Relaxed surfaces of N9Ti8Au2 (P-3m1)

Miller indices refer to the conventional cell with roughly a = 3.0 Å, c = 26.1 Å. A slab's termination, or an adsorbate's site, needn't be the most stable one. Unless it was free, the lattice is the bulk crystal's, which may come from another functional.

A (0001) slab with Au2 beyond the crystal's formula (Au4N9Ti8), relaxed in r2SCAN:
21
Lattice="3.0024 0 0 -1.5012 2.6002 0 0 0 42.7107" pbc="T T F"
Au 1.501 0.867 7.383
Au 0 1.733 9.647
N 0 1.733 11.803
Ti 1.501 0.867 12.699
N 0 0 14.07
Ti 0 1.733 15.281
N 1.501 0.867 16.482
Ti 0 0 17.687
N 0 1.733 18.921
Ti 1.501 0.867 20.149
N 0 0 21.355
Ti 0 1.733 22.562
N 1.501 0.867 23.789
Ti 0 0 25.024
N 0 1.733 26.229
Ti 1.501 0.867 27.429
N 0 0 28.641
Ti 0 1.733 30.012
N 1.501 0.867 30.908
Au 1.501 0.867 33.064
Au 0 1.733 35.328

A (0001) slab with Au2 beyond the crystal's formula (Au6N18Ti16), relaxed in r2SCAN:
40
Lattice="3.0024 0 0 0 5.2004 0 0 0 42.7107" pbc="T T F"
Au 1.501 0.616 7.672
Au 0 3.43 7.657
Au 0 1.681 9.723
N 0 1.724 11.801
N 1.501 4.322 11.837
Ti 0 3.475 12.645
Ti 1.501 0.823 12.651
N 0 0 14.08
N 1.501 2.593 14.093
Ti 0 1.736 15.265
Ti 1.501 4.331 15.274
N 1.501 0.864 16.476
N 0 3.464 16.477
Ti 1.501 2.595 17.685
Ti 0 5.196 17.689
N 0 1.732 18.922
N 1.501 4.333 18.923
Ti 1.501 0.867 20.148
Ti 0 3.468 20.144
N 0 0 21.355
N 1.501 2.6 21.355
Ti 0 1.733 22.567
Ti 1.501 4.333 22.563
N 1.501 0.868 23.788
N 0 3.468 23.788
Ti 0 0.005 25.021
Ti 1.501 2.605 25.026
N 0 1.736 26.233
N 1.501 4.336 26.235
Ti 1.501 0.87 27.436
Ti 0 3.465 27.445
N 0 0 28.63
N 1.501 2.608 28.618
Ti 0 1.726 30.066
Ti 1.501 4.377 30.059
N 1.501 0.879 30.873
N 0 3.477 30.909
Au 0 3.519 32.988
Au 1.501 4.585 35.039
Au 0 1.771 35.054
